Relaxed crystal structures

Zn3Sn3P4 (I-4m2), relaxed in r2SCAN+rVV10:
{"group": "I-4m2", "cell": {"a": 3.93, "c": 30.182}, "sites": [["Zn", "2a", 0, 0, 0], ["Zn", "4f", 0, 0.5, 0.6558], ["Sn", "2c", 0, 0.5, 0.25], ["Sn", "4f", 0, 0.5, 0.0605], ["P", "4e", 0, 0, 0.1985], ["P", "4e", 0, 0, 0.3877]]}

Zn3Sn3P4 (R3m), relaxed in r2SCAN+rVV10:
{"group": "R3m", "cell": {"a": 3.986, "c": 45.57}, "sites": [["Sn", "3a", 0, 0, 0], ["P", "3a", 0, 0, 0.6983], ["Sn", "3a", 0, 0, 0.4007], ["P", "3a", 0, 0, 0.109], ["Zn", "3a", 0, 0, 0.7922], ["Zn", "3a", 0, 0, 0.162], ["P", "3a", 0, 0, 0.8496], ["Zn", "3a", 0, 0, 0.5391], ["P", "3a", 0, 0, 0.5896], ["Sn", "3a", 0, 0, 0.2827]]}

Zn3Sn3P4 (P-1), relaxed in r2SCAN+rVV10:
{"group": "P-1", "cell": {"a": 7.938, "b": 8.056, "c": 29.708, "alpha": 86.14, "beta": 86.17, "gamma": 90}, "sites": [["Zn", "2i", 0.1235, 0.3706, 0.0092], ["Zn", "2i", 0.6218, 0.3704, 0.0096], ["Zn", "2i", 0.124, 0.8758, 0.0064], ["Zn", "2i", 0.6226, 0.8757, 0.0069], ["P", "2i", 0.1134, 0.1103, 0.05], ["P", "2i", 0.6116, 0.1102, 0.0504], ["P", "2i", 0.1143, 0.6158, 0.0468], ["P", "2i", 0.6121, 0.6158, 0.0472], ["Zn", "2i", 0.35, 0.099, 0.0986], ["Zn", "2i", 0.851, 0.0992, 0.098], ["Zn", "2i", 0.3511, 0.6042, 0.0934], ["Zn", "2i", 0.8522, 0.6044, 0.0925], ["P", "2i", 0.3404, 0.3458, 0.1373], ["P", "2i", 0.8412, 0.3464, 0.1362], ["P", "2i", 0.3401, 0.8361, 0.1386], ["P", "2i", 0.8409, 0.8361, 0.1375], ["Sn", "2i", 0.0768, 0.4005, 0.1862], ["Sn", "2i", 0.5802, 0.4005, 0.1861], ["Sn", "2i", 0.0766, 0.7536, 0.187], ["Sn", "2i", 0.58, 0.7537, 0.1868], ["Sn", "2i", 0.0531, 0.2321, 0.2725], ["Sn", "2i", 0.5604, 0.2321, 0.2724], ["Sn", "2i", 0.053, 0.8794, 0.273], ["Sn", "2i", 0.5603, 0.8794, 0.2729], ["P", "2i", 0.295, 0.2895, 0.32], ["P", "2i", 0.794, 0.2885, 0.3233], ["P", "2i", 0.2949, 0.7998, 0.3205], ["P", "2i", 0.7938, 0.7993, 0.3239], ["Zn", "2i", 0.2837, 0.0341, 0.3654], ["Zn", "2i", 0.7825, 0.033, 0.3697], ["Zn", "2i", 0.2851, 0.5345, 0.3594], ["Zn", "2i", 0.7839, 0.5334, 0.3638], ["P", "2i", 0.0258, 0.0227, 0.4106], ["P", "2i", 0.5188, 0.0226, 0.4107], ["P", "2i", 0.0274, 0.523, 0.4057], ["P", "2i", 0.5196, 0.523, 0.4057], ["Sn", "2i", 0.0824, 0.2666, 0.4567], ["Sn", "2i", 0.4391, 0.2666, 0.4567], ["Sn", "2i", 0.0824, 0.7551, 0.4564], ["Sn", "2i", 0.4392, 0.755, 0.4564]]}

Zn3Sn3P4 (P-4m2), relaxed in r2SCAN+rVV10:
{"group": "P-4m2", "cell": {"a": 3.989, "c": 110.219}, "sites": [["Sn", "1a", 0, 0, 0], ["P", "2g", 0, 0.5, 0.0139], ["Zn", "2f", 0.5, 0.5, 0.0255], ["P", "2g", 0.5, 0, 0.037], ["Sn", "2e", 0, 0, 0.051], ["P", "2g", 0, 0.5, 0.0649], ["Zn", "2f", 0.5, 0.5, 0.0761], ["P", "2g", 0.5, 0, 0.0887], ["Zn", "2e", 0, 0, 0.0998], ["Zn", "2f", 0.5, 0.5, 0.1038], ["P", "2g", 0, 0.5, 0.1149], ["Zn", "2e", 0, 0, 0.1275], ["P", "2g", 0.5, 0, 0.1387], ["Sn", "2f", 0.5, 0.5, 0.1527], ["P", "2g", 0, 0.5, 0.1666], ["Zn", "2e", 0, 0, 0.1781], ["P", "2g", 0.5, 0, 0.1897], ["Sn", "2f", 0.5, 0.5, 0.2036], ["P", "2g", 0, 0.5, 0.2176], ["Zn", "2e", 0, 0, 0.2288], ["P", "2g", 0.5, 0, 0.2414], ["Zn", "2f", 0.5, 0.5, 0.2525], ["Zn", "2e", 0, 0, 0.2565], ["P", "2g", 0, 0.5, 0.2676], ["Zn", "2f", 0.5, 0.5, 0.2802], ["P", "2g", 0.5, 0, 0.2914], ["Sn", "2e", 0, 0, 0.3053], ["P", "2g", 0, 0.5, 0.3193], ["Zn", "2f", 0.5, 0.5, 0.3308], ["P", "2g", 0.5, 0, 0.3423], ["Sn", "2e", 0, 0, 0.3563], ["P", "2g", 0, 0.5, 0.3702], ["Zn", "2f", 0.5, 0.5, 0.3818], ["P", "2g", 0.5, 0, 0.3933], ["Sn", "2e", 0, 0, 0.408], ["Sn", "2f", 0.5, 0.5, 0.4251], ["Sn", "2e", 0, 0, 0.4386], ["Sn", "2f", 0.5, 0.5, 0.455], ["Sn", "2e", 0, 0, 0.469], ["Sn", "2f", 0.5, 0.5, 0.4848], ["Sn", "1d", 0, 0, 0.5]]}

Zn4SnP4 (P42/nmc), no spin, relaxed in r2SCAN+rVV10:
{"group": "P4_2/nmc", "origin": 1, "cell": {"a": 4.001, "c": 22.349}, "sites": [["Sn", "2a", 0, 0, 0], ["P", "4d", 0, 0.5, 0.0686], ["Zn", "4c", 0.5, 0.5, 0.1238], ["P", "4d", 0.5, 0, 0.1856], ["Zn", "4c", 0, 0, 0.2398]]}

Zn3Sn3P4 (P-421m), relaxed in r2SCAN+rVV10:
{"group": "P-42_1m", "cell": {"a": 5.733, "c": 56.185}, "sites": [["Sn", "2c", 0, 0.5, 0], ["P", "4e", 0.25, 0.25, 0.027], ["Zn", "4d", 0, 0, 0.0492], ["P", "4e", 0.25, 0.75, 0.0713], ["Sn", "2c", 0, 0.5, 0.0983], ["Sn", "2c", 0.5, 0, 0.0983], ["P", "4e", 0.25, 0.25, 0.1253], ["Zn", "4d", 0, 0, 0.1468], ["P", "4e", 0.2499, 0.7499, 0.1711], ["Zn", "2c", 0, 0.5, 0.1922], ["Zn", "2c", 0.5, 0, 0.1922], ["Zn", "4d", 0, 0, 0.2006], ["P", "4e", 0.2503, 0.2497, 0.2217], ["Zn", "2c", 0, 0.5, 0.2459], ["Zn", "2c", 0.5, 0, 0.2461], ["P", "4e", 0.2494, 0.7494, 0.2675], ["Sn", "4d", 0, 0, 0.2945], ["P", "4e", 0.2521, 0.2479, 0.3215], ["Zn", "2c", 0, 0.5, 0.3427], ["Zn", "2c", 0.5, 0, 0.3445], ["P", "4e", 0.2435, 0.7435, 0.3658], ["Sn", "4d", 0, 0, 0.3931], ["Sn", "4e", 0.3289, 0.1711, 0.4249], ["Sn", "4e", 0.1705, 0.3295, 0.4687], ["Sn", "2b", 0, 0, 0.5]]}

Sn (P42/ncm), no spin, relaxed in r2SCAN+rVV10:
{"group": "P4_2/ncm", "origin": 2, "cell": {"a": 6.211, "c": 11.111}, "sites": [["Sn", "4b", 0.75, 0.25, 0.75], ["Sn", "8i", 0.0874, 0.0874, 0.1067]]}

Zn3Sn3P4 (P1), relaxed in r2SCAN+rVV10:
{"group": "P1", "cell": {"a": 7.896, "b": 8.045, "c": 29.577, "alpha": 93.91, "beta": 86.17, "gamma": 90}, "sites": [["Sn", "1a", 0.423, 0.079, 0.8092], ["Sn", "1a", 0.9248, 0.0791, 0.8092], ["Sn", "1a", 0.4248, 0.5836, 0.809], ["Sn", "1a", 0.923, 0.5837, 0.809], ["P", "1a", 0.1606, 0.0924, 0.8622], ["P", "1a", 0.6607, 0.0934, 0.8618], ["P", "1a", 0.1608, 0.5956, 0.8615], ["P", "1a", 0.6607, 0.5969, 0.862], ["Zn", "1a", 0.1501, 0.3555, 0.904], ["Zn", "1a", 0.6503, 0.3556, 0.904], ["Zn", "1a", 0.1501, 0.854, 0.9049], ["Zn", "1a", 0.6499, 0.856, 0.9049], ["P", "1a", 0.3892, 0.3672, 0.948], ["P", "1a", 0.8892, 0.3665, 0.9481], ["P", "1a", 0.389, 0.866, 0.9486], ["P", "1a", 0.889, 0.8652, 0.9486], ["Sn", "1a", 0.3761, 0.1302, -0.0003], ["Sn", "1a", 0.8764, 0.129, -0.0003], ["Sn", "1a", 0.3762, 0.6291, 0.0004], ["Sn", "1a", 0.8759, 0.6286, 0.0004], ["P", "1a", 0.1131, 0.1428, 0.0524], ["P", "1a", 0.6131, 0.1426, 0.0523], ["P", "1a", 0.1128, 0.6423, 0.0532], ["P", "1a", 0.6128, 0.6422, 0.0533], ["Zn", "1a", 0.1019, 0.4016, 0.0945], ["Zn", "1a", 0.6031, 0.4013, 0.0945], ["Zn", "1a", 0.1031, 0.9044, 0.0943], ["Zn", "1a", 0.602, 0.9044, 0.0943], ["P", "1a", 0.3407, 0.4078, 0.1418], ["P", "1a", 0.8405, 0.4173, 0.1423], ["P", "1a", 0.3406, 0.9124, 0.1422], ["P", "1a", 0.8407, 0.9215, 0.1417], ["Zn", "1a", 0.33, 0.1715, 0.1842], ["Zn", "1a", 0.83, 0.179, 0.1842], ["Zn", "1a", 0.3306, 0.6699, 0.1817], ["Zn", "1a", 0.8306, 0.6797, 0.1817], ["Zn", "1a", 0.0777, 0.4267, 0.199], ["Zn", "1a", 0.5749, 0.4268, 0.199], ["Zn", "1a", 0.0749, 0.9312, 0.1989], ["Zn", "1a", 0.5777, 0.9312, 0.1989], ["P", "1a", 0.0658, 0.1895, 0.2415], ["P", "1a", 0.5658, 0.1896, 0.2415], ["P", "1a", 0.0666, 0.6889, 0.2383], ["P", "1a", 0.5666, 0.6889, 0.2383], ["Zn", "1a", 0.3036, 0.2067, 0.2901], ["Zn", "1a", 0.8036, 0.1967, 0.2901], ["Zn", "1a", 0.3049, 0.711, 0.2848], ["Zn", "1a", 0.8049, 0.69, 0.2848], ["P", "1a", 0.2943, 0.4737, 0.3276], ["P", "1a", 0.7934, 0.4599, 0.3311], ["P", "1a", 0.2934, 0.9642, 0.3312], ["P", "1a", 0.7943, 0.9486, 0.3276], ["Sn", "1a", 0.0345, 0.5452, 0.3794], ["Sn", "1a", 0.5281, 0.5452, 0.3794], ["Sn", "1a", 0.0281, 0.9029, 0.3794], ["Sn", "1a", 0.5345, 0.9029, 0.3794], ["Sn", "1a", 0.0795, 0.406, 0.4632], ["Sn", "1a", 0.4413, 0.406, 0.4632], ["Sn", "1a", 0.9413, 0.084, 0.4632], ["Sn", "1a", 0.5795, 0.084, 0.4632], ["Sn", "1a", 0.923, 0.6023, 0.5369], ["Sn", "1a", 0.561, 0.6023, 0.5369], ["Sn", "1a", 0.061, 0.9244, 0.5368], ["Sn", "1a", 0.423, 0.9244, 0.5368], ["Sn", "1a", 0.9682, 0.463, 0.6207], ["Sn", "1a", 0.4739, 0.463, 0.6207], ["Sn", "1a", 0.974, 0.1056, 0.6206], ["Sn", "1a", 0.4682, 0.1056, 0.6206], ["P", "1a", 0.7082, 0.5373, 0.6722], ["P", "1a", 0.2089, 0.5464, 0.6693], ["P", "1a", 0.7089, 0.0462, 0.6692], ["P", "1a", 0.2082, 0.0568, 0.6721], ["Zn", "1a", 0.6984, 0.8042, 0.7114], ["Zn", "1a", 0.1984, 0.8098, 0.7114], ["Zn", "1a", 0.6972, 0.3013, 0.716], ["Zn", "1a", 0.1972, 0.3145, 0.716], ["P", "1a", 0.9372, 0.8183, 0.756], ["P", "1a", 0.4372, 0.8182, 0.756], ["P", "1a", 0.9365, 0.3186, 0.7589], ["P", "1a", 0.4365, 0.3185, 0.7588]]}
